Relaxed surfaces of CoBO3 (R-3c)

Miller indices refer to the conventional cell with roughly a = 4.5 Å, c = 13.7 Å. A slab's termination, or an adsorbate's site, needn't be the most stable one. Unless it was free, the lattice is the bulk crystal's, which may come from another functional.

A (10-14) slab (10 B, 10 Co and 30 O atoms), relaxed in r2SCAN:
50
Lattice="4.4484 0 0 0 6.8625 0 0 0 25.8155" pbc="T T F"
O 0.735 1.341 7.04
O 3.714 4.772 7.04
O 3.088 2.282 7.683
O 1.36 5.713 7.683
B 0.039 2.244 7.751
B 4.41 5.675 7.751
Co 2.177 0.572 7.881
Co 2.272 4.004 7.881
O 0.693 3.142 8.595
O 3.755 6.573 8.595
O 1.537 0.816 9.587
O 2.912 4.247 9.587
O 3.598 1.718 10.328
Co 0.004 3.425 10.339
O 0.85 5.149 10.328
Co 4.444 6.856 10.339
B 2.232 1.723 10.359
B 2.216 5.154 10.359
O 1.538 2.603 11.143
O 2.91 6.035 11.143
O 0.687 0.276 12.119
O 3.762 3.707 12.119
B 0.005 1.168 12.908
O 3.078 1.168 12.908
Co 2.224 2.884 12.908
O 1.37 4.599 12.908
B 4.443 4.599 12.908
Co 2.224 6.315 12.908
O 0.687 2.06 13.697
O 3.762 5.491 13.697
O 2.91 3.164 14.673
O 1.538 6.595 14.673
B 2.232 0.613 15.456
O 3.598 0.618 15.488
Co 4.444 2.342 15.477
O 0.85 4.049 15.488
B 2.216 4.044 15.456
Co 0.004 5.774 15.477
O 1.537 1.52 16.229
O 2.912 4.951 16.229
O 3.755 2.625 17.22
O 0.693 6.056 17.22
Co 2.177 1.764 17.935
Co 2.272 5.195 17.935
B 0.039 0.092 18.065
O 3.088 0.054 18.133
O 1.36 3.485 18.133
B 4.41 3.523 18.065
O 0.735 0.995 18.776
O 3.714 4.427 18.776

A (01-18) slab (14 B, 14 Co and 42 O atoms), relaxed in r2SCAN:
70
Lattice="4.4484 0 0 0 11.236 0 0 0 24.3448" pbc="T T F"
O 4.03 5.44 6.949
O 0.418 11.058 6.949
O 1.451 4.183 7.53
B 0.109 4.269 7.459
O 2.998 9.801 7.53
B 4.34 9.887 7.459
Co 0.036 1.406 7.682
Co 4.412 7.024 7.682
O 3.77 3.162 7.852
O 0.678 8.78 7.852
O 1.629 1.73 8.464
O 2.82 7.348 8.464
B 2.234 0.616 9.021
Co 2.243 3.46 9.009
B 2.214 6.234 9.021
Co 2.205 9.078 9.009
O 3.604 0.662 9.103
O 0.845 6.28 9.103
O 2.92 5.181 9.506
O 1.528 10.799 9.506
O 0.695 3.815 10.122
O 3.754 9.433 10.122
B 0.007 2.737 10.621
O 3.093 2.739 10.627
Co 4.439 5.535 10.625
O 1.356 8.357 10.627
B 4.441 8.355 10.621
Co 0.009 11.153 10.625
O 0.711 1.638 11.067
O 3.738 7.256 11.067
O 2.919 0.285 11.691
O 1.53 5.903 11.691
Co 2.224 2.007 12.172
B 2.214 4.816 12.172
O 3.587 4.816 12.172
Co 2.224 7.625 12.172
O 0.861 10.434 12.172
B 2.235 10.434 12.172
O 1.53 3.728 12.654
O 2.919 9.346 12.654
O 3.738 2.375 13.278
O 0.711 7.993 13.278
O 1.356 1.275 13.717
B 4.441 1.276 13.724
Co 4.439 4.096 13.72
B 0.007 6.894 13.724
O 3.093 6.893 13.717
Co 0.009 9.714 13.72
O 3.754 0.199 14.223
O 0.695 5.817 14.223
O 2.92 4.451 14.838
O 1.528 10.069 14.838
O 0.845 3.351 15.241
O 3.604 8.969 15.241
Co 2.205 0.554 15.336
B 2.214 3.397 15.324
Co 2.243 6.172 15.336
B 2.234 9.015 15.324
O 2.82 2.284 15.881
O 1.629 7.902 15.881
O 0.678 0.852 16.493
O 3.77 6.47 16.493
Co 4.412 2.608 16.663
Co 0.036 8.226 16.663
O 1.451 5.449 16.815
O 2.998 11.067 16.815
B 0.109 5.363 16.885
B 4.34 10.981 16.885
O 4.03 4.191 17.396
O 0.418 9.809 17.396

A (10-17) slab (12 B, 12 Co and 36 O atoms), relaxed in r2SCAN with the first 23 atoms held:
60
Lattice="4.4484 0 0 -2.2242 10.0753 0 0 0 24.6642" pbc="T T F"
O 0.686 7.355 10.49
Co 0 0 10.592
O 1.538 2.72 10.694
O -1.373 8.416 11.027
B 0 8.416 11.027
O -0.686 4.036 11.36
Co 2.224 6.756 11.462
O 0.686 9.477 11.564
B 0 5.097 11.897
O 1.373 5.097 11.897
O 0.686 0.717 12.23
Co 2.224 3.437 12.332
O -0.686 6.157 12.434
B 0 1.778 12.767
O 3.076 1.778 12.767
O 1.538 7.473 13.1
Co 2.224 0.118 13.202
O 0.686 2.838 13.304
O -0.851 8.534 13.637
B 2.224 8.534 13.637
O 2.911 4.154 13.97
Co 0 6.874 14.072
O 1.538 9.595 14.174
O 0.815 0.397 7.11
O 3.136 1.215 7.381
B 0.029 1.435 7.572
O 1.479 7.201 7.925
O 0.555 2.556 8.121
Co -0.027 9.965 8.089
O -0.863 8.245 8.336
B 2.19 8.239 8.397
O 2.941 3.927 8.769
Co 0.038 6.668 8.926
O 1.545 9.322 9
O 0.865 4.992 9.185
B 2.256 4.965 9.247
O 1.546 0.587 9.66
Co -0.021 3.338 9.651
O 2.914 6.047 9.849
B 2.236 1.693 10.136
O 3.598 1.665 10.133
B 2.226 5.215 14.492
O 0.86 5.215 14.56
O 1.54 0.824 14.827
Co 0.011 3.552 14.947
O 2.926 6.266 15.044
B 2.23 1.849 15.393
O 3.593 1.897 15.48
Co -0.027 0.201 15.749
O 0.666 7.642 15.695
O 1.492 2.88 15.95
B 0.044 8.733 16.283
O -1.353 8.733 16.359
Co 2.235 7.073 16.592
O -0.562 4.285 16.701
O 0.753 9.767 16.775
Co 2.166 3.992 17.209
B -0.072 5.518 17.196
O 1.314 5.589 17.289
O -0.821 6.505 17.664

A (20-25) slab (14 B, 14 Co and 42 O atoms), relaxed in r2SCAN with the first 26 atoms held:
70
Lattice="4.4484 0 0 -2.2242 11.1383 0 0 0 25.4069" pbc="T T F"
Co 0 3.34 10.736
O 1.538 7.664 10.945
O 0.851 5.01 11.129
B 2.224 5.01 11.129
O 1.538 2.355 11.314
Co 0 6.68 11.523
O -1.538 11.004 11.732
O -0.851 8.349 11.916
B 2.224 8.349 11.916
O 2.911 5.695 12.101
Co 0 10.019 12.31
O 3.762 3.205 12.519
B 0 0.551 12.703
O 3.076 0.551 12.703
O 1.538 9.035 12.888
Co 2.224 2.221 13.097
O 0.686 6.545 13.306
B 0 3.891 13.49
O 1.373 3.891 13.49
O 0.686 1.236 13.675
Co 2.224 5.561 13.884
O -0.686 9.885 14.093
O -1.373 7.23 14.277
B 0 7.23 14.277
O -0.686 4.576 14.462
Co 2.224 8.9 14.671
O 0.842 2.057 7.079
Co 2.373 1.247 7.807
O 3.169 2.909 7.847
O -0.723 5.441 7.807
B 0.135 2.797 7.932
O 3.624 0.15 8.211
Co 2.303 4.487 8.462
O 0.701 8.647 8.615
B -0.027 6.125 8.729
O 1.372 6.153 8.679
O 0.733 3.495 8.977
Co 2.178 7.776 9.235
O 1.51 0.995 9.393
O -1.381 9.469 9.394
B 0.014 9.412 9.483
O -0.692 6.778 9.767
Co 2.166 11.122 9.859
O 2.923 4.31 10.178
O 3.583 1.677 10.324
B 2.216 1.659 10.364
O 0.657 10.135 10.497
O 2.9 2.094 14.896
B -0.002 10.566 15.068
O 1.369 10.561 15.103
O 0.694 7.925 15.234
Co 0.002 1.127 15.453
O 1.527 5.447 15.639
B 2.264 2.823 15.902
O 0.865 2.763 15.973
O 1.533 0.108 16.051
Co -0.043 4.458 16.163
O -1.518 8.711 16.429
O -0.865 6.054 16.735
B 2.184 6.089 16.68
O 2.942 3.563 16.795
Co 0.052 7.709 16.942
O 3.721 0.941 17.322
O 0.885 9.284 17.548
B 2.276 9.321 17.474
O 1.486 6.77 17.605
Co -0.014 10.91 17.821
B 0.291 1.141 18.078
O -1.489 10.008 18.413
O 1.401 1.349 18.623
